Relaxed structures from a DFT study of these cases:
- bis(ethylcyclopentadienyl)ruthenium adsorbed on a full inhibitor layer of 1,3-dimethylimidazol-2-ylidene (bound by IMe + H* → C5H9N2*; 0.7 per nm²) on methylated amorphous SiO2 (a model of SiOCH), with 2.8 Si-CH3 and 1.4 OH per nm²
- the reaction O-H* + Ru(EtCp)2 → O-Ru(EtCp)* + EtCpH (Ru(EtCp)2 = bis(ethylcyclopentadienyl)ruthenium) at a full inhibitor layer of 1,3-dimethylimidazol-2-ylidene (bound by IMe + H* → C5H9N2*; 0.7 per nm²) on methylated amorphous SiO2 (a model of SiOCH), with 2.8 Si-CH3 and 1.4 OH per nm²

They can include metastable forms and reference structures, such as a clean host or a free molecule. Learned potentials proposed many of the starting structures, and made any amorphous part.

A slab (C23H46N2O56RuSi29), relaxed in r2SCAN+rVV10 with the first 34 atoms held:
157
Lattice="12.0481 0 0 -0.1842 12.0409 0 0 0 30" pbc="T T F"
H 6.495 8.504 6
H 1.397 2.37 6.221
H 5.891 4.253 6.189
H 11.44 11.547 6.235
O 0.269 11.591 6.618
O 0.771 2.226 6.933
O 8.161 3.645 7.092
H 10.633 4.226 7.212
Si 6.606 3.958 7.436
Si 6.571 8.685 7.449
Si 0.771 0.764 7.654
O 7.192 10.182 7.744
H 2.94 4.14 7.884
Si 9.444 3.98 8.027
O 5.941 2.668 8.148
O 7.549 7.546 8.092
O 5.076 8.57 8.086
O 2.237 0.405 8.21
O 6.488 5.182 8.481
O 9.145 0.083 8.704
O 11.695 0.874 8.784
O 9.067 5.368 8.81
O 3.884 10.753 8.875
O 9.703 2.679 8.951
Si 7.654 6.183 8.968
Si 7.948 10.878 9.001
Si 3.326 0.06 9.346
Si 10.2 1.178 9.301
Si 4.285 9.267 9.312
O 8.806 9.659 9.647
O 2.968 8.441 9.835
O 6.863 11.426 10.101
O 5.329 9.28 10.562
O 2.308 11.819 10.685
Si 3.042 4.291 9.324
O 3.081 5.886 9.464
O 4.464 1.16 9.655
Si 5.374 2.495 9.656
O 4.395 3.728 10.007
O 1.821 3.592 10.128
O 7.308 6.436 10.524
Si 2.856 7.022 10.554
O 6.558 2.573 10.746
O 10.356 1.114 10.9
O 1.388 6.767 11.196
Si 9.13 9.456 11.24
O 11.71 3.321 11.458
Si 1.267 3.315 11.624
O 4.103 7.069 11.603
O 10.59 10.022 11.58
Si 7.08 11.516 11.719
O 9.016 3.187 11.772
O 8.984 7.935 11.757
Si 10.441 2.406 11.885
Si 4.997 8.409 11.93
Si 7.587 2.421 11.994
Si 7.678 6.996 11.994
Si 1.949 0.277 12.115
O 8.008 0.859 12.05
O 8.063 10.304 12.102
O 1.92 1.923 12.204
O 0.268 11.809 12.312
H 4.386 4.101 12.528
O 6.398 7.879 12.536
O 1.688 4.575 12.603
Si 1.119 6.118 12.657
O 5.822 11.439 12.734
O 4.073 9.281 12.93
Si 11.335 10.661 12.859
O 7.972 5.825 13.045
O 11.655 6.089 13.216
H 4.137 5.664 13.326
O 2.669 11.606 13.263
O 10.809 1.93 13.368
O 6.907 2.798 13.391
C 4.603 4.69 13.414
H 5.68 4.786 13.513
O 0.147 9.427 13.468
O 1.881 7.189 13.64
O 10.329 11.387 13.92
H 4.154 1.955 14.046
Si 3.374 10.308 13.972
Si 1.08 8.449 14.358
Si 5.971 11.523 14.411
Si 10.336 0.892 14.507
N 4.046 4.029 14.586
Si 8.362 5.431 14.61
H 7.004 9.317 14.63
C 3.871 2.719 14.747
H 8.232 10.579 14.736
O 8.581 3.858 14.82
Si 11.308 6.256 14.832
O 6.353 0.976 14.91
O 8.836 1.266 14.939
Si 7.544 2.347 14.917
O 2.287 9.44 14.858
O 4.499 10.945 14.933
O 9.707 6.333 14.958
C 7.219 10.311 15.027
O 0.038 7.646 15.333
H 11.344 3.926 15.534
H 6.057 5.813 15.478
H 0.931 4.603 15.571
H 7.051 7.265 15.575
O 11.412 1.09 15.711
C 3.613 4.678 15.717
C 7.058 6.18 15.701
C 11.931 4.813 15.788
H 3.64 5.751 15.797
N 3.325 2.513 15.948
H 3.56 0.451 16.122
H 1.86 1.032 16.118
H 7.167 10.271 16.119
H 9.973 9.883 16.201
H 0.408 10.93 16.348
H 11.258 0.582 16.53
C 2.877 1.225 16.465
H 6.073 3.603 16.465
C 6.882 2.877 16.594
C 3.162 3.724 16.573
H 7.261 5.961 16.751
H 11.832 4.992 16.862
H 6.475 2.03 17.145
C 10.626 9.85 17.062
C -0.109 10.41 17.141
H 7.649 3.376 17.188
H 9.262 1.418 17.392
H 9.65 6.624 17.518
H 2.889 1.271 17.552
H 2.721 3.801 17.55
H 8.302 8.684 17.965
H 7.168 11.726 18.078
C 9.663 1.107 18.345
C 10.333 9.206 18.303
H 11.665 2.107 18.407
C 0.42 10.117 18.434
C 9.388 6.902 18.54
C 9.117 8.405 18.64
Ru 10.666 11.334 18.671
H 8.51 6.323 18.835
H 1.394 10.4 18.803
C 10.936 1.471 18.888
C 11.478 9.378 19.15
C 7.415 11.779 19.143
H 10.215 6.616 19.194
C 8.99 0.266 19.286
H 6.623 1.645 19.495
H 7.362 10.758 19.533
H 5.565 0.244 19.721
H 8.789 8.651 19.655
C 6.58 0.62 19.868
C 11.056 0.858 20.172
H 11.566 9.013 20.163
C 9.857 0.118 20.416
H 11.902 0.935 20.839
H 6.781 0.646 20.941
H 9.459 11.572 21.298

A slab (C23H46N2O56RuSi29), relaxed in r2SCAN+rVV10 with the first 34 atoms held:
157
Lattice="12.0481 0 0 -0.1842 12.0409 0 0 0 30" pbc="T T F"
H 6.495 8.504 6
H 1.397 2.37 6.221
H 5.891 4.253 6.189
H 11.44 11.547 6.236
O 0.269 11.591 6.618
O 0.771 2.226 6.933
O 8.161 3.645 7.092
H 10.633 4.226 7.212
Si 6.606 3.958 7.436
Si 6.571 8.685 7.449
Si 0.771 0.764 7.654
O 7.192 10.182 7.744
H 2.94 4.14 7.884
Si 9.444 3.98 8.027
O 5.941 2.668 8.148
O 7.549 7.546 8.092
O 5.076 8.57 8.086
O 2.237 0.405 8.21
O 6.488 5.182 8.481
O 9.145 0.083 8.704
O 11.695 0.874 8.784
O 9.067 5.368 8.81
O 3.884 10.753 8.875
O 9.703 2.679 8.951
Si 7.654 6.183 8.968
Si 7.948 10.878 9.001
Si 3.326 0.06 9.346
Si 10.2 1.178 9.301
Si 4.285 9.267 9.312
O 8.806 9.659 9.647
O 2.968 8.441 9.835
O 6.863 11.426 10.101
O 5.329 9.28 10.562
O 2.308 11.819 10.685
Si 3.042 4.285 9.324
O 3.087 5.881 9.454
O 4.467 1.158 9.656
Si 5.376 2.494 9.656
O 4.395 3.724 10.01
O 1.821 3.584 10.127
O 7.311 6.432 10.526
Si 2.86 7.017 10.543
O 6.57 2.578 10.735
O 10.357 1.112 10.903
O 1.39 6.753 11.178
Si 9.133 9.452 11.238
O 11.718 3.307 11.484
Si 1.278 3.305 11.628
O 4.109 7.067 11.587
O 10.601 10.005 11.568
Si 7.077 11.512 11.72
O 9.026 3.176 11.795
O 8.985 7.933 11.758
Si 10.449 2.39 11.907
Si 4.998 8.407 11.928
Si 7.586 2.422 11.994
Si 7.68 6.995 11.996
Si 1.952 0.269 12.118
O 7.998 0.858 12.053
O 8.07 10.305 12.099
O 1.927 1.913 12.21
O 0.271 11.795 12.317
H 4.41 4.22 12.516
O 6.399 7.878 12.536
O 1.711 4.569 12.597
Si 1.132 6.108 12.642
O 5.818 11.427 12.731
O 4.072 9.268 12.934
Si 11.334 10.645 12.853
O 7.974 5.83 13.055
O 11.67 6.071 13.205
H 4.181 5.774 13.335
O 2.669 11.59 13.262
O 10.819 1.906 13.394
O 6.887 2.809 13.379
C 4.64 4.797 13.408
H 5.718 4.884 13.501
O 0.134 9.411 13.481
O 1.896 7.19 13.611
O 10.305 11.369 13.891
Si 3.371 10.296 13.974
H 4.262 2.058 14.059
Si 1.085 8.429 14.351
Si 5.955 11.528 14.41
Si 10.303 0.859 14.509
N 4.085 4.133 14.577
Si 8.375 5.426 14.616
H 8.206 10.572 14.648
C 3.942 2.821 14.746
H 6.964 9.326 14.716
O 8.57 3.848 14.812
Si 11.33 6.218 14.826
O 6.312 0.99 14.894
O 8.797 1.251 14.9
Si 7.521 2.35 14.904
O 2.284 9.426 14.861
O 4.491 10.935 14.938
O 9.732 6.307 14.957
C 7.217 10.34 15.032
O 0.077 7.595 15.33
H 11.317 3.892 15.525
H 0.927 4.506 15.49
H 6.098 5.802 15.579
H 7.081 7.268 15.588
C 3.63 4.781 15.7
C 7.105 6.186 15.738
O 11.321 0.993 15.774
C 11.947 4.755 15.755
H 3.628 5.854 15.768
H 9.836 9.814 15.777
N 3.401 2.611 15.948
H 3.642 0.549 16.025
H 7.251 10.375 16.125
H 1.968 1.129 16.3
H 11.123 0.417 16.534
C 3.027 1.315 16.491
H 6.101 3.637 16.477
H 0.239 10.684 16.458
C 6.879 2.876 16.591
C 3.203 3.822 16.563
C 10.34 9.615 16.708
H 11.904 4.933 16.832
H 7.366 5.994 16.782
H 6.445 2.04 17.14
C 11.64 10.077 17.074
H 7.67 3.336 17.183
H 8.855 0.999 17.321
H 2.756 3.895 17.538
H 3.214 1.324 17.562
H 2.366 10.721 17.557
H 8.894 8.3 17.788
C 9.849 8.803 17.769
C 9.193 0.617 18.272
C -0.082 9.552 18.365
H 11.176 1.619 18.549
Ru 10.182 10.826 18.519
C 2.053 10.873 18.592
H 1.466 11.794 18.64
C 10.846 8.77 18.792
C 10.428 0.932 18.921
H 7.331 11.319 18.902
H 1.798 8.771 18.957
C 1.222 9.697 19.085
C 8.299 11.749 19.11
H 2.953 11.002 19.196
H 10.776 8.237 19.729
C 10.489 0.225 20.165
H 1.035 9.791 20.159
C 9.093 11.509 20.274
H 0.493 0.382 20.676
H 8.826 10.862 21.094
C 11.576 0.333 21.189
H 11.468 1.286 21.721
H 11.432 10.268 21.693
C 11.399 11.234 22.2
H 10.501 11.253 22.821
H 0.213 11.306 22.864

A slab (C23H46N2O56RuSi29), relaxed in r2SCAN+rVV10 with the first 34 atoms held:
157
Lattice="12.0481 0 0 -0.1842 12.0409 0 0 0 30" pbc="T T F"
H 6.495 8.504 6
H 1.397 2.37 6.221
H 5.891 4.253 6.189
H 11.44 11.547 6.235
O 0.269 11.591 6.618
O 0.771 2.226 6.933
O 8.161 3.645 7.092
H 10.633 4.226 7.212
Si 6.606 3.958 7.436
Si 6.571 8.685 7.449
Si 0.771 0.764 7.654
O 7.192 10.182 7.744
H 2.94 4.14 7.884
Si 9.444 3.98 8.027
O 5.941 2.668 8.148
O 7.549 7.546 8.092
O 5.076 8.57 8.086
O 2.237 0.405 8.21
O 6.488 5.182 8.481
O 9.145 0.083 8.704
O 11.695 0.874 8.784
O 9.067 5.368 8.81
O 3.884 10.753 8.875
O 9.703 2.679 8.951
Si 7.654 6.183 8.968
Si 7.948 10.878 9.001
Si 3.326 0.06 9.346
Si 10.2 1.178 9.301
Si 4.285 9.267 9.312
O 8.806 9.659 9.647
O 2.968 8.441 9.835
O 6.863 11.426 10.101
O 5.329 9.28 10.562
O 2.308 11.819 10.685
Si 3.041 4.289 9.324
O 3.078 5.885 9.462
O 4.464 1.161 9.655
Si 5.374 2.495 9.656
O 4.395 3.729 10.007
O 1.821 3.589 10.128
O 7.308 6.436 10.523
Si 2.856 7.021 10.553
O 6.559 2.573 10.745
O 10.355 1.114 10.9
O 1.388 6.769 11.196
Si 9.13 9.455 11.24
O 11.71 3.319 11.461
Si 1.268 3.313 11.625
O 4.104 7.067 11.6
O 10.59 10.022 11.579
Si 7.079 11.515 11.72
O 9.017 3.184 11.776
O 8.985 7.934 11.757
Si 10.442 2.403 11.888
Si 4.997 8.407 11.929
Si 7.586 2.421 11.995
Si 7.679 6.995 11.993
Si 1.951 0.276 12.116
O 8.006 0.858 12.052
O 8.063 10.303 12.102
O 1.922 1.922 12.206
O 0.269 11.808 12.313
H 4.379 4.102 12.529
O 6.399 7.879 12.536
O 1.688 4.575 12.601
Si 1.119 6.117 12.655
O 5.822 11.437 12.734
O 4.072 9.277 12.93
Si 11.335 10.66 12.859
O 7.972 5.824 13.044
O 11.654 6.091 13.213
H 4.135 5.669 13.321
O 2.671 11.603 13.262
O 10.811 1.926 13.371
O 6.902 2.796 13.39
C 4.6 4.695 13.412
H 5.678 4.791 13.506
O 0.147 9.424 13.467
O 1.88 7.186 13.641
O 10.329 11.384 13.922
Si 3.374 10.305 13.972
H 4.184 1.961 14.075
Si 1.08 8.446 14.358
Si 5.971 11.52 14.412
Si 10.335 0.889 14.509
N 4.048 4.041 14.589
Si 8.361 5.43 14.61
H 7.01 9.316 14.619
H 8.234 10.58 14.738
C 3.89 2.731 14.767
O 8.577 3.856 14.82
Si 11.308 6.253 14.83
O 6.351 0.974 14.91
O 8.832 1.264 14.935
Si 7.542 2.346 14.915
O 2.286 9.438 14.858
O 4.499 10.94 14.934
O 9.707 6.329 14.958
C 7.22 10.307 15.024
O 0.038 7.643 15.332
H 11.355 3.919 15.512
H 6.059 5.808 15.486
H 0.937 4.606 15.566
H 7.046 7.266 15.564
O 11.402 1.086 15.72
C 3.609 4.698 15.714
C 7.059 6.182 15.701
C 11.935 4.807 15.778
H 3.623 5.772 15.78
N 3.352 2.532 15.972
H 3.55 0.464 16.067
H 7.166 10.258 16.116
H 10 9.841 16.208
H 1.88 1.084 16.295
H 0.412 10.935 16.379
H 11.244 0.574 16.537
C 2.938 1.244 16.514
H 6.076 3.612 16.462
C 6.878 2.879 16.592
C 3.175 3.748 16.584
H 7.269 5.975 16.751
H 11.829 4.975 16.853
H 6.463 2.035 17.142
C 10.64 9.832 17.079
H 7.649 3.371 17.188
C -0.107 10.416 17.171
H 9.194 1.369 17.363
H 9.701 6.606 17.515
H 3.097 1.257 17.591
H 2.736 3.832 17.561
H 8.32 8.64 17.972
H 7.125 11.659 18.04
C 9.59 1.075 18.324
C 10.342 9.192 18.322
H 11.562 2.129 18.407
C 9.433 6.872 18.538
C 0.409 10.142 18.473
C 9.137 8.37 18.648
Ru 10.63 11.33 18.68
H 8.564 6.277 18.827
H 1.376 10.44 18.85
C 10.846 1.473 18.88
C 7.364 11.708 19.107
H 10.263 6.594 19.192
C 11.472 9.392 19.182
C 8.924 0.227 19.263
H 6.52 1.546 19.474
H 7.333 10.682 19.486
H 5.496 0.115 19.672
H 8.802 8.603 19.663
C 6.5 0.515 19.833
C 10.963 0.875 20.171
H 11.556 9.031 20.197
C 9.779 0.109 20.406
H 6.69 0.532 20.908
H 11.793 0.985 20.852
H 9.38 11.572 21.294

A slab (C9H28N2O56Si29), relaxed in r2SCAN+rVV10 with the first 34 atoms held:
124
Lattice="12.0481 0 0 -0.1842 12.0409 0 0 0 25" pbc="T T F"
H 6.495 8.504 6
H 1.397 2.37 6.221
H 5.891 4.253 6.189
H 11.44 11.547 6.235
O 0.269 11.591 6.618
O 0.771 2.226 6.933
O 8.161 3.645 7.092
H 10.633 4.226 7.212
Si 6.606 3.958 7.436
Si 6.571 8.685 7.449
Si 0.771 0.764 7.654
O 7.192 10.182 7.744
H 2.94 4.14 7.884
Si 9.444 3.98 8.027
O 5.941 2.668 8.148
O 7.549 7.546 8.092
O 5.076 8.57 8.086
O 2.237 0.405 8.21
O 6.488 5.182 8.481
O 9.145 0.083 8.704
O 11.695 0.874 8.784
O 9.067 5.368 8.81
O 3.884 10.753 8.875
O 9.703 2.679 8.951
Si 7.654 6.183 8.968
Si 7.948 10.878 9.001
Si 3.326 0.06 9.347
Si 10.2 1.178 9.301
Si 4.285 9.267 9.312
O 8.806 9.659 9.647
O 2.968 8.441 9.835
O 6.863 11.426 10.101
O 5.329 9.28 10.562
O 2.308 11.819 10.685
Si 3.035 4.289 9.325
O 3.073 5.884 9.464
O 4.465 1.16 9.655
Si 5.372 2.496 9.656
O 4.389 3.726 10.007
O 1.813 3.593 10.132
O 7.31 6.436 10.524
Si 2.858 7.022 10.554
O 6.558 2.58 10.744
O 10.349 1.106 10.901
O 1.392 6.774 11.204
Si 9.131 9.456 11.24
O 11.707 3.303 11.48
Si 1.265 3.311 11.63
O 4.108 7.066 11.597
O 10.594 10.022 11.569
Si 7.078 11.513 11.72
O 9.018 3.179 11.785
O 8.984 7.936 11.759
Si 10.436 2.387 11.899
Si 4.997 8.409 11.93
Si 7.58 2.425 11.998
Si 7.678 6.996 11.995
Si 1.955 0.278 12.116
O 7.995 0.861 12.057
O 8.071 10.31 12.102
O 1.928 1.923 12.208
O 0.271 11.813 12.305
H 4.388 4.133 12.521
O 6.399 7.881 12.536
O 1.677 4.574 12.608
Si 1.117 6.119 12.659
O 5.82 11.424 12.73
Si 11.351 10.65 12.845
O 4.063 9.273 12.927
O 7.968 5.824 13.047
O 11.647 6.112 13.207
H 4.118 5.686 13.334
O 2.671 11.604 13.264
O 10.797 1.895 13.383
O 6.896 2.811 13.39
C 4.596 4.718 13.413
O 0.177 9.412 13.421
H 5.671 4.829 13.515
O 1.883 7.173 13.658
O 10.358 11.362 13.926
H 4.214 1.97 14.045
Si 3.372 10.304 13.973
Si 1.085 8.449 14.349
Si 5.972 11.516 14.409
Si 10.303 0.845 14.51
N 4.047 4.042 14.58
Si 8.357 5.425 14.612
C 3.904 2.729 14.741
H 6.988 9.315 14.655
O 8.584 3.851 14.821
Si 11.296 6.282 14.822
H 8.236 10.552 14.755
O 6.332 0.979 14.892
O 8.813 1.258 14.927
Si 7.528 2.342 14.913
O 2.284 9.438 14.86
O 4.502 10.932 14.931
O 9.698 6.334 14.96
C 7.215 10.311 15.039
O 0.023 7.673 15.327
H 11.354 3.949 15.408
H 6.948 7.223 15.514
H 0.933 4.631 15.571
H 6.081 5.687 15.592
C 3.598 4.681 15.71
C 11.923 4.818 15.749
C 7.056 6.155 15.716
O 11.301 0.934 15.805
H 3.601 5.755 15.788
N 3.367 2.51 15.944
H 3.669 0.456 16.085
H 7.155 10.284 16.13
H 1.96 0.978 16.192
H 11.056 1.622 16.428
C 2.988 1.207 16.477
H 6.06 3.56 16.508
C 6.891 2.854 16.603
C 3.173 3.717 16.568
H 11.766 4.937 16.824
H 7.342 6.038 16.763
H 6.524 1.992 17.16
H 7.663 3.367 17.178
H 2.738 3.784 17.548
H 3.071 1.245 17.56

A slab (C23H46N2O56RuSi29), relaxed in r2SCAN+rVV10 with the first 34 atoms held:
157
Lattice="12.0481 0 0 -0.1842 12.0409 0 0 0 30" pbc="T T F"
H 6.495 8.504 6
H 1.397 2.37 6.221
H 5.891 4.253 6.189
H 11.44 11.547 6.235
O 0.269 11.591 6.618
O 0.771 2.226 6.933
O 8.161 3.645 7.092
H 10.633 4.226 7.212
Si 6.606 3.958 7.436
Si 6.571 8.685 7.449
Si 0.771 0.764 7.654
O 7.192 10.182 7.744
H 2.94 4.14 7.884
Si 9.444 3.98 8.027
O 5.941 2.668 8.148
O 7.549 7.546 8.092
O 5.076 8.57 8.086
O 2.237 0.405 8.21
O 6.488 5.182 8.481
O 9.145 0.083 8.704
O 11.695 0.874 8.784
O 9.067 5.368 8.81
O 3.884 10.753 8.875
O 9.703 2.679 8.951
Si 7.654 6.183 8.968
Si 7.948 10.878 9.001
Si 3.326 0.06 9.346
Si 10.2 1.178 9.301
Si 4.285 9.267 9.312
O 8.806 9.659 9.647
O 2.968 8.441 9.835
O 6.863 11.426 10.101
O 5.329 9.28 10.562
O 2.308 11.819 10.685
Si 3.039 4.281 9.324
O 3.092 5.878 9.448
O 4.468 1.156 9.657
Si 5.377 2.492 9.654
O 4.39 3.718 10.013
O 1.814 3.586 10.13
O 7.312 6.435 10.525
Si 2.861 7.013 10.536
O 6.58 2.582 10.719
O 10.351 1.103 10.905
O 1.388 6.746 11.162
Si 9.128 9.465 11.243
O 11.72 3.276 11.503
Si 1.276 3.294 11.631
O 4.11 7.063 11.582
O 10.583 10.035 11.593
Si 7.069 11.515 11.72
O 9.033 3.169 11.8
O 8.99 7.941 11.754
Si 10.446 2.363 11.938
Si 5.004 8.399 11.92
Si 7.59 2.426 11.982
Si 7.688 7 11.99
Si 1.949 0.267 12.118
O 7.987 0.859 12.052
O 8.051 10.301 12.104
O 1.949 1.912 12.212
O 0.263 11.818 12.323
H 4.426 4.208 12.506
O 6.402 7.873 12.534
O 1.701 4.565 12.596
Si 1.12 6.101 12.623
O 5.807 11.434 12.731
O 4.085 9.265 12.923
Si 11.312 10.685 12.878
O 7.988 5.838 13.048
O 11.654 6.077 13.182
H 4.186 5.772 13.303
O 2.657 11.575 13.264
O 10.794 1.901 13.431
O 6.87 2.831 13.352
C 4.639 4.794 13.396
H 5.716 4.874 13.51
O 0.135 9.443 13.487
O 1.877 7.182 13.596
O 10.311 11.4 13.939
H 4.149 2.068 14.03
Si 3.38 10.284 13.963
Si 1.081 8.432 14.328
Si 5.943 11.542 14.407
Si 10.288 0.895 14.618
N 4.056 4.145 14.559
Si 8.367 5.455 14.615
H 7.009 9.36 14.631
C 3.86 2.84 14.721
O 8.545 3.881 14.831
Si 11.328 6.224 14.802
O 2.31 9.388 14.837
H 8.22 10.636 14.776
O 6.272 1.007 14.889
O 8.738 1.289 14.891
Si 7.474 2.379 14.878
O 4.484 10.932 14.937
O 9.734 6.324 14.965
C 7.205 10.352 15.042
O 0.061 7.611 15.315
H 11.361 3.882 15.465
H 0.948 4.553 15.5
H 6.08 6.026 15.473
H 7.209 7.37 15.593
H 0.659 11.121 15.554
C 3.622 4.806 15.682
C 11.952 4.764 15.728
C 7.111 6.288 15.707
H 3.663 5.879 15.755
H 3.374 0.572 15.942
O 11.189 1.042 15.914
N 3.3 2.647 15.917
H 10.304 9.925 15.874
H 7.122 10.302 16.131
H 6.107 3.907 16.243
H 1.75 1.283 16.263
C 2.827 1.373 16.435
C 6.705 3.022 16.47
C 3.15 3.863 16.538
C 0.28 10.716 16.475
C 11.022 10.13 16.652
H 11.861 4.926 16.806
H 7.289 6.041 16.756
H 6.06 2.296 16.964
H 9.87 2.584 17.038
H 7.727 0.711 17.193
H 7.477 3.361 17.163
H 3.03 1.343 17.505
H 2.699 3.95 17.509
H 9.984 7.282 17.475
C 0.931 10.782 17.719
Ru 11.097 12.019 17.752
H 1.928 11.149 17.905
C 10.86 9.842 18.028
C 9.971 2.348 18.096
H 8.795 9.377 18.099
C 8.04 0.477 18.21
H 0.186 2.747 18.218
H 7.855 11.426 18.289
C 9.432 0.969 18.451
C 11.408 2.108 18.504
C 9.919 7.587 18.521
C 9.711 9.101 18.626
H 9.503 3.161 18.679
C 0.005 10.289 18.695
H 6.029 0.696 19.005
H 9.085 7.052 18.979
H 10.84 7.282 19.023
C 7.042 1.043 19.225
H 7.032 2.133 19.207
C 10.215 0.462 19.529
C 11.458 1.173 19.552
H 9.583 9.388 19.674
H 0.182 10.223 19.759
H 7.297 0.724 20.239
H 0.244 0.975 20.21
H 9.747 11.702 20.197

A slab (C16H36N2O56RuSi29), relaxed in r2SCAN+rVV10 with the first 34 atoms held:
140
Lattice="12.0481 0 0 -0.1842 12.0409 0 0 0 30" pbc="T T F"
H 6.495 8.504 6
H 1.397 2.37 6.221
H 5.891 4.253 6.189
H 11.44 11.547 6.235
O 0.269 11.591 6.618
O 0.771 2.226 6.933
O 8.161 3.645 7.092
H 10.633 4.226 7.212
Si 6.606 3.958 7.436
Si 6.571 8.685 7.449
Si 0.771 0.764 7.654
O 7.192 10.182 7.744
H 2.94 4.14 7.884
Si 9.444 3.98 8.027
O 5.941 2.668 8.148
O 7.549 7.546 8.092
O 5.076 8.57 8.086
O 2.237 0.405 8.21
O 6.488 5.182 8.481
O 9.145 0.083 8.704
O 11.695 0.874 8.784
O 9.067 5.368 8.81
O 3.884 10.753 8.875
O 9.703 2.679 8.951
Si 7.654 6.183 8.968
Si 7.948 10.878 9.001
Si 3.326 0.06 9.346
Si 10.2 1.178 9.301
Si 4.285 9.267 9.312
O 8.806 9.659 9.647
O 2.968 8.441 9.835
O 6.863 11.426 10.101
O 5.329 9.28 10.562
O 2.308 11.819 10.685
Si 3.039 4.29 9.325
O 3.072 5.885 9.467
O 4.465 1.161 9.655
Si 5.375 2.495 9.658
O 4.395 3.729 10.005
O 1.82 3.594 10.134
O 7.31 6.432 10.525
Si 2.853 7.023 10.556
O 6.554 2.575 10.758
O 10.355 1.113 10.9
O 1.388 6.776 11.208
Si 9.134 9.452 11.236
O 11.708 3.317 11.466
Si 1.265 3.316 11.63
O 4.102 7.069 11.601
O 10.6 10.014 11.553
Si 7.084 11.511 11.718
O 9.017 3.179 11.789
O 8.985 7.933 11.758
Si 10.444 2.395 11.898
Si 4.994 8.41 11.93
Si 7.587 2.414 12.005
Si 7.679 6.995 11.995
Si 1.953 0.281 12.115
O 8.009 0.853 12.05
O 8.069 10.301 12.099
O 1.926 1.927 12.207
O 0.271 11.813 12.301
H 4.419 4.108 12.488
O 6.396 7.877 12.534
O 1.68 4.579 12.61
Si 1.116 6.121 12.665
O 5.824 11.432 12.729
Si 11.338 10.659 12.834
O 4.064 9.277 12.93
O 7.972 5.827 13.052
O 11.65 6.109 13.223
H 4.156 5.668 13.288
O 2.673 11.61 13.264
O 10.821 1.916 13.378
O 6.91 2.775 13.409
C 4.634 4.7 13.374
O 0.163 9.422 13.424
H 5.71 4.81 13.47
O 1.877 7.184 13.661
O 10.316 11.371 13.879
H 4.302 1.958 14.05
Si 3.37 10.31 13.973
Si 1.077 8.462 14.345
Si 5.985 11.491 14.405
Si 10.36 0.861 14.516
N 4.09 4.035 14.549
H 7.031 9.287 14.475
Si 8.361 5.431 14.618
C 3.969 2.722 14.73
O 8.584 3.859 14.826
Si 11.3 6.282 14.837
H 8.236 10.533 14.798
O 6.391 0.932 14.928
O 8.864 1.264 14.946
Si 7.571 2.33 14.929
O 2.277 9.45 14.863
O 4.507 10.929 14.931
O 9.7 6.343 14.97
C 7.206 10.235 14.987
O 0.018 7.69 15.334
H 11.391 3.951 15.51
H 6.987 7.249 15.531
H 0.956 4.674 15.602
H 6.072 5.741 15.562
O 11.411 0.944 15.744
C 3.616 4.685 15.662
H 3.595 5.759 15.719
C 7.059 6.175 15.715
C 11.946 4.85 15.793
N 3.424 2.514 15.931
H 2.056 0.944 16.116
H 7.067 10.076 16.058
H 3.78 0.474 16.157
C 3.052 1.216 16.476
H 6.151 3.634 16.501
C 3.199 3.728 16.532
C 6.911 2.854 16.609
H 9.65 9.658 16.604
H 7.322 6.027 16.765
H 11.812 5.005 16.867
H 6.458 2.02 17.146
H 7.961 11.892 17.127
H 7.711 3.291 17.208
Ru 11.249 11.864 17.297
H 2.743 3.802 17.502
H 0.101 9.148 17.464
C 10.132 10.122 17.454
H 3.044 1.289 17.56
C 11.463 9.847 17.916
C 8.212 11.76 18.182
C 9.57 11.155 18.294
H 7.122 9.898 18.451
H 8.417 0.721 18.619
H 6.16 11.348 18.751
C 7.149 10.904 18.874
C 11.722 10.677 19.046
C 10.572 11.48 19.277
H 0.606 10.735 19.586
H 7.352 10.809 19.943
H 10.659 0.209 20.028
